Relaxed point defects in AgCuZnGeTe4 (I-4)

Each is one defect in a periodic cell, named by the atoms that it adds and removes. Nearby atoms may have rearranged, and its site needn't be the most stable one. Unless it was free, the lattice is the bulk crystal's, which may come from another functional.

One Ge vacancy (Ag6Cu6Ge5Te24Zn6, charge -4), relaxed in r2SCAN+rVV10:
47
Lattice="3.0487 -9.1461 -6.1031 3.0487 9.1461 -6.1031 9.1461 -3.0487 6.1031" pbc="T T T"
Zn 6.207 -3.091 -9.304
Ge 9.144 -0.03 -9.147
Zn 6.098 3.034 -9.079
Te 4.667 -4.639 -7.617
Te 7.546 -1.446 -7.611
Te 4.663 1.441 -7.493
Cu 6.105 -6.175 -6.164
Ag 9.201 -3.135 -6.218
Cu 12.185 -0.021 -6.105
Cu 6.207 0.023 -6.019
Ag 9.076 2.944 -6.03
Ag 3.109 3.174 -6.015
Cu 6.008 6.102 -6.047
Te 4.643 -7.558 -4.568
Te 7.516 -4.661 -4.644
Te 13.6 -4.655 -4.581
Te 4.667 -1.465 -4.59
Te 10.735 -1.506 -4.608
Te 4.788 4.576 -4.455
Te 7.413 1.552 -4.427
Zn 9.082 0.076 -3.216
Zn 9.165 -6.108 -3.12
Ge 6.097 -3.066 -3.04
Ge 12.243 -3.003 -3.045
Ge 12.158 3.067 -3.027
Zn 3.14 0.11 -2.947
Zn 9.049 5.992 -2.931
Te 7.587 4.342 -1.655
Te 1.621 -1.586 -1.555
Te 4.591 1.748 -1.638
Te 10.598 -10.59 -1.536
Te 7.697 -7.69 -1.52
Te 10.608 -4.475 -1.533
Te 7.704 -1.592 -1.522
Te 10.592 1.581 -1.517
Te 4.489 -4.475 -1.429
Ag 5.985 0.034 -0.097
Cu 9.119 3.112 -0.097
Ag 12.18 -6.121 0.003
Cu 9.152 -3.03 -0.003
Ag 12.183 6.07 -0.003
Te 7.711 1.583 1.423
Te 7.693 -4.504 1.488
Te 4.491 -1.594 1.521
Te 10.588 -1.559 1.514
Te 10.561 -7.708 1.55
Ge 9.147 0.037 3.041

One Ge vacancy (Ag6Cu6Ge5Te24Zn6, charge -3, atomic moments summing to 0.7 μB), relaxed in r2SCAN+rVV10:
47
Lattice="3.0487 -9.1461 -6.1031 3.0487 9.1461 -6.1031 9.1461 -3.0487 6.1031" pbc="T T T"
Zn 6.195 -3.092 -9.254
Ge 9.144 -0.013 -9.143
Zn 6.093 3.042 -9.085
Te 4.672 -4.663 -7.616
Te 7.568 -1.451 -7.579
Te 4.651 1.422 -7.517
Cu 6.121 -6.202 -6.165
Ag 9.23 -3.157 -6.216
Cu 12.182 -0.02 -6.1
Cu 6.037 6.096 -6.053
Cu 6.187 0.013 -6.017
Ag 9.097 2.96 -6.037
Ag 3.116 3.171 -6.03
Te 4.638 -7.563 -4.566
Te 7.514 -4.662 -4.65
Te 13.611 -4.657 -4.572
Te 4.649 -1.471 -4.581
Te 10.725 -1.497 -4.602
Te 7.431 1.541 -4.462
Te 4.781 4.589 -4.469
Zn 9.065 0.058 -3.162
Zn 9.16 -6.102 -3.117
Ge 6.099 -3.062 -3.049
Ge 12.223 -3.019 -3.046
Ge 12.168 3.072 -3.034
Zn 3.121 0.106 -2.941
Zn 9.072 6.004 -2.933
Te 4.603 1.773 -1.701
Te 7.604 4.329 -1.687
Te 10.605 -10.576 -1.53
Te 7.7 -7.689 -1.513
Te 10.602 -4.478 -1.528
Te 1.617 -1.597 -1.533
Te 7.674 -1.591 -1.501
Te 10.587 1.592 -1.511
Te 4.503 -4.476 -1.443
Ag 5.947 0.062 -0.102
Cu 9.122 3.119 -0.085
Ag 12.189 -6.126 -0.009
Cu 9.153 -3.023 -0.004
Ag 12.177 6.072 -0.007
Te 7.698 1.585 1.423
Te 10.559 -7.703 1.546
Te 7.702 -4.499 1.494
Te 4.487 -1.586 1.538
Te 10.587 -1.553 1.507
Ge 9.143 0.038 3.029

One interstitial Te atom (Ag6Cu6Ge6Te25Zn6, charge -2), loosely relaxed in r2SCAN+rVV10:
49
Lattice="3.0487 -9.1461 -6.1031 3.0487 9.1461 -6.1031 9.1461 -3.0487 6.1031" pbc="T T T"
Ge 9.05 -0.123 -9.161
Zn 5.19 -2.678 -8.395
Te 4.836 1.591 -7.814
Te 7.423 -1.538 -7.509
Te 4.351 -5.06 -7.25
Ag 3.308 -2.716 -6.431
Ag 3.348 3.099 -6.215
Ag 9.258 -3.046 -6.148
Cu 6.128 0.136 -6.121
Cu 6.271 -6.153 -6.03
Te 4.71 -7.621 -4.676
Te 10.642 -1.163 -4.705
Te 7.667 -4.649 -4.61
Te 4.537 -1.156 -4.615
Te 7.602 1.54 -4.64
Te 13.416 -4.38 -4.412
Te 4.894 4.786 -4.407
Zn 3.16 -5.945 -3.315
Ge 6.143 -2.92 -3.302
Zn 9.1 -6.112 -3.056
Ge 12.032 -2.649 -3.107
Zn 9.054 0.085 -3.029
Ge 6.143 2.949 -3.007
Zn 9.097 5.972 -3.022
Zn 2.949 -0.152 -2.767
Te 4.617 -4.445 -1.707
Te 10.587 -4.392 -1.692
Te 7.643 -7.747 -1.564
Te 7.711 -1.597 -1.553
Te 10.676 1.634 -1.641
Te 10.469 -10.755 -1.491
Te 1.416 -1.79 -1.496
Te 4.535 1.519 -1.473
Te 7.762 4.34 -1.436
Cu 3.119 -3.108 -0.169
Cu 9.238 -9.05 -0.082
Ag 6.161 -6.015 -0.077
Cu 9.257 -2.997 -0.084
Ag 12.142 6.021 0.04
Ag 6.131 -0.091 0.081
Cu 9.252 2.937 0.165
Te 10.837 -7.524 1.165
Te 11.07 -1.985 1.329
Te 7.7 -4.342 1.398
Te 4.463 -1.712 1.506
Te 7.608 1.576 1.615
Te 11.135 1.647 1.673
Ge 9.104 -6.166 2.731
Ge 9.167 -0.347 2.856

One interstitial Zn atom (Ag6Cu6Ge6Te24Zn7, charge +1, atomic moments summing to 0.7 μB), relaxed in r2SCAN+rVV10:
49
Lattice="3.0487 -9.1461 -6.1031 3.0487 9.1461 -6.1031 9.1461 -3.0487 6.1031" pbc="T T T"
Zn 6.1 -3.028 -9.171
Ge 8.946 0.035 -9.19
Te 4.72 -4.598 -7.561
Te 7.473 -1.473 -7.567
Te 4.664 1.465 -7.619
Cu 6.052 5.986 -6.25
Cu 6.127 -6.098 -6.109
Ag 3.047 -3.06 -6.094
Ag 9.114 -3.049 -6.096
Cu 6.055 -0.003 -6.106
Ag 3.076 3.06 -6.108
Ag 9.107 3.077 -6.02
Ag 3.044 9.009 -6.028
Te 4.534 -7.466 -4.698
Te 13.546 -4.678 -4.57
Te 7.521 -4.625 -4.565
Te 4.651 -1.464 -4.579
Te 10.743 -1.459 -4.628
Te 7.504 1.433 -4.601
Te 4.673 4.649 -4.591
Zn 9.098 -9.194 -3.259
Zn 3.007 -6.063 -3.095
Ge 12.207 -2.981 -3.058
Zn 9.145 0.005 -3.068
Ge 6.089 3.033 -3.065
Zn 9.139 5.935 -3.077
Zn 9.188 -5.929 -2.991
Ge 6.113 -3.008 -3.039
Zn 3.088 -0.003 -3.027
Te 4.552 -4.531 -1.561
Te 10.634 -10.61 -1.546
Te 7.71 -7.665 -1.537
Te 10.679 -4.4 -1.457
Te 1.583 -1.613 -1.531
Te 7.704 -1.576 -1.481
Te 4.538 1.606 -1.464
Te 10.634 1.595 -1.537
Te 7.636 4.467 -1.486
Cu 9.185 3.067 -0.123
Cu 9.15 -9.157 -0.009
Cu 9.169 -2.998 -0.002
Ag 6.088 -0.027 0.102
Te 10.559 -7.678 1.489
Te 7.754 -4.505 1.475
Te 4.401 -1.719 1.533
Te 10.64 -1.59 1.511
Te 7.796 1.631 1.577
Ge 9.15 -6.098 3.02
Ge 9.321 0.014 3.099

Te in place of one Ag atom (Ag5Cu6Ge6Te25Zn6, charge +3), loosely relaxed in r2SCAN+rVV10:
48
Lattice="3.0487 -9.1461 -6.1031 3.0487 9.1461 -6.1031 9.1461 -3.0487 6.1031" pbc="T T T"
Zn 6.22 -3.123 -9.102
Ge 9.182 -0.079 -9.118
Zn 5.988 3.113 -9.114
Te 4.633 -4.63 -7.596
Te 7.54 -1.431 -7.579
Te 4.654 1.433 -7.585
Cu 6.128 -6.081 -6.201
Ag 9.079 -3.122 -6.128
Cu 6.08 -0.015 -6.08
Ag 9.15 3.004 -6.084
Te 3.044 9.074 -6.057
Cu 12.059 0.06 -5.998
Cu 6.186 5.987 -6.019
Te 7.476 -4.654 -4.58
Te 4.638 -1.489 -4.619
Te 10.669 -1.507 -4.613
Te 7.518 1.441 -4.592
Te 4.669 4.576 -4.598
Te 4.789 -7.41 -4.509
Te 13.478 -4.779 -4.458
Zn 9.173 -6.062 -3.1
Zn 9.118 0.003 -3.05
Zn 3.135 0.094 -3.113
Ge 12.152 3.042 -3.067
Ge 6.148 3.057 -3.066
Ge 6.092 -3.015 -3.049
Ge 12.125 -2.952 -2.992
Te 10.415 -10.362 -1.578
Te 7.697 -7.687 -1.561
Te 1.843 -1.779 -1.594
Te 4.542 -4.524 -1.527
Te 10.593 -4.475 -1.502
Te 7.689 -1.618 -1.495
Te 4.571 1.633 -1.523
Te 10.636 1.578 -1.51
Te 7.696 4.513 -1.518
Cu 9.154 3.031 -0.105
Ag 12.156 -6.108 -0.015
Cu 9.136 -3.052 -0.012
Ag 6.122 0.012 -0.019
Ag 12.175 -0.048 0.016
Te 10.533 -7.662 1.502
Te 7.718 -4.514 1.483
Te 4.509 -1.573 1.471
Te 10.54 -1.605 1.52
Te 7.729 1.616 1.47
Zn 6.085 -3.085 2.993
Ge 9.185 0.065 3.013

Te in place of one Ag atom (Ag5Cu6Ge6Te25Zn6, charge +1), loosely relaxed in r2SCAN+rVV10:
48
Lattice="3.0487 -9.1461 -6.1031 3.0487 9.1461 -6.1031 9.1461 -3.0487 6.1031" pbc="T T T"
Zn 5.998 -3.007 -9.197
Ge 9.112 -0.112 -9.114
Zn 5.928 2.992 -9.075
Te 4.62 -4.631 -7.593
Te 7.517 -1.497 -7.58
Te 4.565 1.368 -7.525
Cu 6.18 -5.989 -6.145
Ag 9.176 -3.058 -6.127
Cu 6.127 -0.019 -6.099
Ag 9.139 2.94 -6.1
Cu 12.097 -0.04 -5.994
Cu 6.141 5.945 -6.003
Te 7.572 -4.593 -4.562
Te 13.697 -4.41 -4.585
Te 4.696 -1.513 -4.641
Te 4.595 4.6 -4.556
Te 10.689 -1.496 -4.499
Te 7.491 1.443 -4.548
Te 4.817 -7.367 -4.421
Zn 3.127 0.061 -3.161
Zn 9.146 -6.115 -3.055
Ge 12.118 2.95 -3.069
Zn 9.064 6.015 -3.13
Ge 6.08 -3.063 -3.035
Ge 12.126 -3.109 -2.989
Zn 9.086 -0.01 -2.977
Ge 6.104 3.078 -3.029
Te 1.885 -1.911 -1.742
Te 10.435 -10.452 -1.62
Te 7.687 -7.791 -1.537
Te 4.508 -4.591 -1.511
Te 4.507 1.637 -1.519
Te 7.72 4.475 -1.478
Te 10.532 -4.523 -1.44
Te 7.615 -1.624 -1.443
Te 10.556 1.611 -1.445
Te 0.598 0.414 -0.659
Ag 12.15 -6.123 0.02
Cu 9.081 -3.066 0.01
Ag 12.128 -0.032 0.025
Ag 6.09 0.07 0.035
Cu 9.274 3.177 0.093
Te 10.544 -7.744 1.505
Te 7.684 -4.567 1.5
Te 4.464 -1.591 1.459
Te 10.497 -1.612 1.525
Te 7.747 1.684 1.462
Ge 9.14 0.09 3.008

Te in place of one Ag atom (Ag5Cu6Ge6Te25Zn6, charge +2, atomic moments summing to 0.7 μB), loosely relaxed in r2SCAN+rVV10:
48
Lattice="3.0487 -9.1461 -6.1031 3.0487 9.1461 -6.1031 9.1461 -3.0487 6.1031" pbc="T T T"
Te 6.464 -0.467 -11.667
Zn 6.142 -3.108 -9.065
Ge 9.224 -0.036 -9.091
Zn 5.97 3.174 -9.06
Te 4.6 -4.685 -7.578
Te 7.542 -1.41 -7.59
Te 4.622 1.451 -7.579
Cu 6.12 -6.105 -6.173
Ag 9.082 -3.088 -6.106
Cu 12.264 -0.121 -6.087
Cu 6.074 -0.001 -6.098
Ag 9.216 2.903 -6.146
Te 7.485 -4.652 -4.583
Te 4.625 -1.482 -4.648
Te 10.689 -1.463 -4.624
Te 7.483 1.487 -4.615
Te 4.646 4.665 -4.612
Te 4.784 -7.379 -4.419
Te 13.352 -4.808 -4.354
Zn 3.086 0.141 -3.192
Zn 9.159 -6.084 -3.077
Ge 6.079 -3.014 -3.066
Zn 9.118 0.058 -3.091
Ge 6.115 3.116 -3.086
Ge 12.061 -2.941 -2.96
Te 1.82 -1.762 -1.754
Te 4.535 1.648 -1.569
Te 10.688 -10.61 -1.521
Te 7.83 -7.788 -1.504
Te 4.601 -4.546 -1.488
Te 10.528 -4.457 -1.464
Te 7.684 -1.582 -1.547
Te 10.607 1.636 -1.534
Te 7.681 4.567 -1.548
Ag 6.081 0.013 -0.054
Cu 9.099 3.066 -0.12
Ag 12.135 -6.108 -0.041
Cu 3.121 -3.132 -0.016
Cu 9.073 -3.014 0.007
Ag 12.179 0.034 -0.012
Te 7.644 -4.506 1.446
Te 7.682 1.611 1.447
Te 10.526 -7.674 1.49
Te 4.469 -1.564 1.451
Te 10.514 -1.529 1.455
Ge 9.073 -6.068 2.969
Zn 6.112 -2.982 3.006
Ge 9.119 0.048 3.012

Te in place of one Cu atom (Ag6Cu5Ge6Te25Zn6, charge +3), loosely relaxed in r2SCAN+rVV10:
48
Lattice="3.0487 -9.1461 -6.1031 3.0487 9.1461 -6.1031 9.1461 -3.0487 6.1031" pbc="T T T"
Zn 6.012 -3.139 -9.304
Te 7.793 -1.624 -7.917
Te 4.465 1.671 -7.877
Te 4.668 -4.644 -7.626
Cu 6.076 -6.074 -6.102
Te 6.034 -0.073 -6.127
Ag 9.16 2.976 -6.113
Ag 9.129 -3.091 -6.022
Te 4.643 -7.578 -4.673
Te 13.624 -4.635 -4.668
Te 10.764 -1.45 -4.654
Te 4.669 4.599 -4.674
Te 7.496 -4.651 -4.573
Te 4.415 -1.625 -4.268
Te 7.692 1.597 -4.289
Ge 6.22 -9.039 -3.183
Zn 3.188 -5.971 -3.197
Ge 12.12 -3.122 -3.157
Zn 9.164 -6.077 -3.044
Ge 6.194 -3.11 -2.925
Zn 9.263 -0.147 -2.937
Zn 2.898 0.168 -2.896
Ge 6.001 3.148 -2.943
Te 10.624 -10.572 -1.525
Te 7.725 -7.706 -1.507
Te 4.545 -4.522 -1.463
Te 10.602 -4.464 -1.488
Te 1.599 -1.67 -1.475
Te 10.603 1.654 -1.505
Te 7.695 4.515 -1.492
Te 7.721 -1.626 -1.414
Te 4.515 1.632 -1.42
Ag 12.184 -6.116 -0.07
Cu 9.165 -9.156 -0.044
Cu 3.086 -3.08 -0.009
Cu 9.155 -3.088 0.049
Ag 6.118 -0.001 0.014
Ag 12.099 -0.001 0.041
Cu 9.12 3.052 -0.01
Te 10.549 -7.676 1.47
Te 7.698 -4.541 1.503
Te 4.507 -1.609 1.47
Te 10.51 -1.565 1.547
Te 7.691 1.62 1.505
Ge 9.151 -6.088 3.038
Zn 6.125 -3.036 3.041
Ge 9.115 0.063 3.058
Ag 9.142 -3.072 6.034

Te in place of one Cu atom (Ag6Cu5Ge6Te25Zn6, charge +1), loosely relaxed in r2SCAN+rVV10:
48
Lattice="3.0487 -9.1461 -6.1031 3.0487 9.1461 -6.1031 9.1461 -3.0487 6.1031" pbc="T T T"
Zn 5.968 -3.19 -9.425
Te 7.908 -1.718 -8.202
Te 4.531 1.601 -7.929
Te 4.663 -4.609 -7.629
Te 5.731 -0.681 -6.765
Cu 6.093 -5.998 -6.073
Ag 9.067 -2.977 -6.055
Cu 6.145 6.03 -6.082
Ag 9.061 2.802 -5.842
Te 13.573 -4.556 -4.657
Te 10.653 -1.321 -4.665
Te 4.686 4.507 -4.677
Te 4.691 -7.53 -4.642
Te 7.506 -4.566 -4.539
Te 7.264 1.367 -4.441
Te 4.419 -1.649 -4.2
Ge 6.337 -8.979 -3.185
Ge 12.033 -3.004 -3.199
Zn 3.257 -5.894 -3.145
Zn 9.197 -5.999 -3.04
Zn 9.108 0.122 -3.039
Ge 12.216 3.069 -2.984
Ge 6.182 -3.039 -2.864
Ge 6.153 3.143 -2.947
Zn 3.003 0.164 -2.816
Te 10.633 -10.542 -1.509
Te 7.743 -7.584 -1.467
Te 10.646 -4.428 -1.465
Te 10.642 1.61 -1.453
Te 4.642 -4.554 -1.353
Te 1.621 -1.639 -1.398
Te 7.811 -1.588 -1.427
Te 4.563 1.733 -1.386
Te 7.732 4.584 -1.418
Cu 9.148 -9.122 -0.058
Ag 12.145 -6.156 -0.002
Ag 12.151 -0.14 0.03
Ag 6.161 0.014 -0.03
Cu 9.15 3.046 -0.008
Cu 9.137 -3.113 0.091
Te 4.57 -1.598 1.441
Te 10.535 -7.695 1.544
Te 7.682 -4.593 1.544
Te 7.704 1.632 1.522
Te 10.532 -1.621 1.608
Zn 6.141 -3.036 3.061
Ge 9.141 0.065 3.067
Ag 9.154 -3.024 6.082

Te in place of one Cu atom (Ag6Cu5Ge6Te25Zn6, charge +2, atomic moments summing to 0.7 μB), loosely relaxed in r2SCAN+rVV10:
48
Lattice="3.0487 -9.1461 -6.1031 3.0487 9.1461 -6.1031 9.1461 -3.0487 6.1031" pbc="T T T"
Zn 6.055 -3.144 -9.36
Te 7.863 -1.622 -7.99
Te 4.52 1.644 -7.883
Te 4.69 -4.619 -7.634
Te 5.513 -0.719 -6.639
Cu 6.106 -6.013 -6.075
Ag 9.158 -3.074 -6.058
Ag 9.066 2.833 -5.91
Te 4.685 -7.537 -4.656
Te 10.713 -1.369 -4.672
Te 4.698 4.546 -4.682
Te 13.605 -4.582 -4.635
Te 7.528 -4.591 -4.548
Te 7.323 1.33 -4.521
Te 4.381 -1.704 -4.115
Ge 6.295 -8.982 -3.176
Zn 3.254 -5.91 -3.16
Ge 12.074 -3.022 -3.179
Zn 9.134 0.057 -3.07
Zn 9.208 -6.025 -3.04
Ge 6.132 3.091 -3.016
Ge 6.236 -3.08 -2.849
Zn 2.955 0.193 -2.799
Te 10.633 -10.539 -1.52
Te 7.737 -7.608 -1.485
Te 10.606 -4.396 -1.468
Te 10.62 1.611 -1.497
Te 7.741 4.523 -1.497
Te 4.624 -4.542 -1.375
Te 1.591 -1.631 -1.404
Te 7.788 -1.561 -1.411
Te 4.571 1.72 -1.401
Cu 9.162 -9.107 -0.053
Ag 12.196 -6.082 -0.066
Ag 12.179 -12.162 -0.019
Cu 3.094 -3.088 -0.001
Ag 12.127 -0.067 0.032
Ag 6.133 0.018 0.017
Cu 9.164 3.058 -0.015
Cu 9.117 -3.075 0.105
Te 10.572 -7.672 1.499
Te 7.683 -4.594 1.521
Te 4.53 -1.602 1.47
Te 7.717 1.638 1.517
Te 10.537 -1.595 1.595
Zn 6.154 -3.03 3.045
Ge 9.17 -6.084 3.09
Ge 9.142 0.073 3.064

Ag in place of one Te atom (Ag7Cu6Ge6Te23Zn6, charge +1), relaxed in r2SCAN+rVV10:
48
Lattice="3.0487 -9.1461 -6.1031 3.0487 9.1461 -6.1031 9.1461 -3.0487 6.1031" pbc="T T T"
Zn 6.135 -3.105 -9.16
Zn 6.094 3.032 -9.165
Te 4.592 -4.599 -7.589
Te 7.653 -1.499 -7.631
Te 4.602 1.467 -7.593
Cu 5.943 -0.244 -6.357
Ag 15.199 -3.076 -6.096
Ag 3.058 -2.902 -6.106
Cu 5.996 -6.016 -6.041
Ag 9.175 -3.093 -6.029
Cu 6.046 6.107 -6.022
Te 4.625 -7.574 -4.596
Te 13.632 -4.678 -4.569
Te 7.513 -4.646 -4.576
Te 10.84 -1.484 -4.634
Te 4.709 -1.345 -4.472
Te 4.719 4.552 -4.548
Ag 6.9 0.436 -3.829
Ge 6.254 2.842 -3.176
Ge 6.101 -9.126 -3.08
Zn 9.153 -6.13 -3.06
Ge 6.105 -3.1 -3.017
Ge 12.221 -3.09 -3.031
Zn 9.064 6.105 -3.004
Zn 9.419 -0.15 -2.921
Zn 2.969 0.117 -2.916
Te 10.605 -10.59 -1.506
Te 7.726 -7.774 -1.5
Te 4.412 -4.443 -1.488
Te 10.543 -4.429 -1.509
Te 1.576 -1.618 -1.473
Te 7.661 -1.559 -1.501
Te 10.61 1.657 -1.493
Te 4.439 1.779 -1.489
Te 7.621 4.448 -1.533
Ag 6.287 -5.911 -0.309
Ag 5.996 0.082 -0.081
Cu 9.239 -9.129 0.032
Ag 12.168 0.021 0.046
Cu 9.11 3.082 -0.013
Cu 9.097 -3.051 0.082
Te 10.632 -7.616 1.5
Te 4.474 -1.565 1.501
Te 10.528 -1.549 1.548
Te 7.685 1.583 1.469
Te 7.629 -4.528 1.558
Ge 9.164 -6.075 3.045
Ge 9.101 0.047 3.071

Ag in place of one Te atom (Ag7Cu6Ge6Te23Zn6, charge -1), loosely relaxed in r2SCAN+rVV10:
48
Lattice="3.0487 -9.1461 -6.1031 3.0487 9.1461 -6.1031 9.1461 -3.0487 6.1031" pbc="T T T"
Zn 6.055 -3.071 -9.207
Te 7.679 -1.574 -7.704
Te 4.576 1.518 -7.706
Te 4.625 -4.598 -7.571
Cu 5.849 -0.313 -6.652
Ag 3.182 -2.797 -6.056
Cu 6.135 5.995 -6.058
Cu 6.017 -6.009 -5.97
Ag 9.201 -3.112 -6.001
Ag 8.952 2.402 -5.486
Te 10.853 -1.391 -4.723
Te 13.605 -4.636 -4.641
Ag 6.923 0.832 -4.552
Te 4.606 4.601 -4.597
Te 4.632 -7.573 -4.541
Te 7.503 -4.585 -4.517
Te 4.82 -1.18 -4.48
Zn 9.216 0.382 -3.486
Ge 6.121 2.878 -3.179
Ge 6.175 -9.124 -3.066
Ge 12.16 -3.013 -3.135
Zn 9.143 -6.076 -3.046
Zn 3.168 -5.994 -2.975
Zn 9.134 6.052 -3.049
Zn 3.068 0.182 -2.949
Ge 6.169 -2.978 -2.846
Te 7.933 -1.366 -1.644
Te 10.64 1.643 -1.604
Te 7.622 4.451 -1.564
Te 10.648 -10.586 -1.535
Te 10.602 -4.422 -1.524
Te 1.724 -1.623 -1.506
Te 7.678 -7.65 -1.442
Te 4.467 1.753 -1.377
Te 4.64 -4.707 -1.196
Ag 6.122 -0.023 -0.108
Cu 9.144 3.046 -0.087
Cu 9.3 -9.039 -0.05
Cu 9.069 -3.029 -0.02
Ag 0.053 -0.045 -0.044
Ag 12.123 -0.024 0.024
Te 7.631 -4.608 1.431
Te 10.726 -7.573 1.514
Te 4.516 -1.593 1.478
Te 7.691 1.614 1.484
Te 10.505 -1.582 1.551
Ge 9.218 -6.012 3.036
Ge 9.131 0.072 3.055

Ag in place of one Te atom (Ag7Cu6Ge6Te23Zn6, charge -3), loosely relaxed in r2SCAN+rVV10:
48
Lattice="3.0487 -9.1461 -6.1031 3.0487 9.1461 -6.1031 9.1461 -3.0487 6.1031" pbc="T T T"
Zn 5.963 -2.998 -9.217
Te 7.725 -1.69 -7.701
Te 4.571 -4.62 -7.585
Te 5.275 1.767 -7.068
Cu 6.043 -0.496 -6.419
Cu 6.023 -6.077 -6.094
Cu 12.229 -0.037 -6.094
Ag 3.032 9.033 -6.063
Ag 9.265 -3.203 -5.953
Ag 9.228 2.905 -6.003
Cu 6.078 6.087 -6.017
Ag 7.209 1.368 -4.976
Te 4.613 -7.556 -4.582
Te 7.436 -4.619 -4.552
Te 13.494 -4.636 -4.574
Te 10.784 -1.467 -4.595
Te 4.673 -1.407 -4.561
Te 4.531 4.719 -4.555
Zn 9.067 0.345 -3.595
Ge 6.137 2.95 -3.284
Ge 6.089 -9.141 -3.054
Zn 9.113 -6.088 -3.081
Zn 3.203 -6.027 -2.952
Zn 3.046 0.098 -3.032
Ge 12.185 3.046 -2.988
Zn 9.104 6.076 -2.975
Ge 6.157 -2.93 -2.931
Ge 12.342 -2.85 -2.798
Te 7.863 -1.395 -1.647
Te 10.546 1.494 -1.586
Te 7.645 4.399 -1.556
Te 10.639 -10.605 -1.48
Te 7.734 -7.738 -1.518
Te 10.515 -4.505 -1.543
Te 1.669 -1.597 -1.513
Te 4.481 1.694 -1.513
Te 4.623 -4.444 -1.359
Cu 9.074 -3.026 -0.057
Ag 6.077 -0.034 -0.102
Cu 9.167 2.982 -0.072
Ag 12.186 -0.03 -0.021
Ag 12.097 -6.047 0.056
Te 7.674 -4.484 1.544
Te 4.507 -1.571 1.527
Te 10.538 -1.589 1.482
Te 7.674 1.577 1.471
Te 10.603 -7.746 1.618
Ge 9.117 0.02 3.04

Ag in place of one Te atom (Ag7Cu6Ge6Te23Zn6, charge -2, atomic moments summing to 0.7 μB), relaxed in r2SCAN+rVV10:
48
Lattice="3.0487 -9.1461 -6.1031 3.0487 9.1461 -6.1031 9.1461 -3.0487 6.1031" pbc="T T T"
Zn 6.046 -3.06 -9.19
Te 7.673 -1.546 -7.701
Te 4.556 1.525 -7.745
Te 4.623 -4.591 -7.545
Cu 5.848 -0.273 -6.667
Ag 3.178 -2.759 -6.071
Cu 6.15 5.946 -6.066
Ag 9.206 -3.104 -6.03
Cu 6.04 -5.987 -5.943
Ag 8.951 2.339 -5.422
Te 10.858 -1.385 -4.727
Te 4.643 -7.575 -4.551
Te 13.605 -4.64 -4.647
Te 4.572 4.624 -4.574
Te 7.497 -4.527 -4.488
Te 4.801 -1.113 -4.517
Ag 6.914 0.798 -4.512
Zn 9.235 0.41 -3.503
Ge 12.15 -3.013 -3.154
Ge 6.109 2.88 -3.201
Ge 6.189 -9.134 -3.082
Zn 9.112 -6.054 -3.066
Zn 9.144 6.03 -3.072
Zn 3.168 -6.005 -2.974
Zn 3.075 0.207 -2.966
Ge 6.084 -2.95 -2.768
Te 7.962 -1.316 -1.669
Te 10.664 1.643 -1.598
Te 7.636 4.444 -1.578
Te 10.658 -10.605 -1.543
Te 7.69 -7.658 -1.451
Te 10.585 -4.406 -1.541
Te 1.771 -1.638 -1.514
Te 4.46 1.76 -1.369
Te 4.599 -4.906 -1.085
Cu 9.319 -9.045 -0.054
Ag 0.078 -0.068 -0.053
Ag 6.122 -0.032 -0.126
Cu 9.141 3.028 -0.08
Cu 9.05 -3.005 -0.04
Ag 12.13 -0.036 0.033
Te 7.651 -4.624 1.412
Te 10.746 -7.563 1.509
Te 4.529 -1.62 1.453
Te 7.675 1.615 1.493
Te 10.49 -1.578 1.557
Ge 9.234 -6.007 3.043
Ge 9.132 0.086 3.062

Cu in place of one Te atom (Ag6Cu7Ge6Te23Zn6, charge +1), relaxed in r2SCAN+rVV10:
48
Lattice="3.0487 -9.1461 -6.1031 3.0487 9.1461 -6.1031 9.1461 -3.0487 6.1031" pbc="T T T"
Zn 6.128 -3.083 -9.266
Te 7.673 -1.527 -7.726
Te 4.669 1.538 -7.674
Te 4.672 -4.601 -7.642
Cu 6.087 -0.112 -6.446
Cu 6.101 -6 -6.069
Ag 9.229 -3.05 -6.07
Ag 3.197 -2.868 -6.096
Ag 8.734 2.2 -5.117
Te 13.632 -4.625 -4.653
Te 10.861 -1.394 -4.682
Te 4.723 4.566 -4.691
Te 4.714 -7.573 -4.614
Te 7.558 -4.564 -4.557
Te 4.86 -1.183 -4.506
Cu 6.805 0.701 -4.166
Zn 9.144 0.166 -3.307
Ge 6.272 2.919 -3.27
Ge 6.192 -9.115 -3.075
Ge 12.231 -3.018 -3.082
Zn 3.227 -5.989 -3.047
Ge 6.184 -2.977 -2.988
Zn 3 0.146 -2.986
Zn 9.093 -6.067 -2.94
Te 7.8 -1.46 -1.584
Te 10.599 1.622 -1.576
Te 4.538 1.765 -1.568
Te 7.659 4.464 -1.599
Te 10.595 -10.55 -1.54
Te 10.631 -4.4 -1.485
Te 1.636 -1.61 -1.528
Te 4.747 -4.513 -1.388
Te 7.514 -7.611 -1.317
Cu 9.226 -9.01 -0.055
Cu 3.104 -3.107 -0.083
Ag 6.078 0.062 -0.083
Cu 9.123 3.059 -0.057
Cu 9.031 -3.086 0.022
Ag 12.12 -0.045 0.011
Te 7.541 -4.72 1.4
Te 10.725 -7.591 1.494
Te 4.506 -1.577 1.453
Te 10.453 -1.586 1.522
Te 7.637 1.658 1.525
Ge 9.18 -6.063 3.007
Zn 6.11 -3.07 2.998
Ge 9.1 0.081 3.044
Ag 9.162 -3.027 6.046
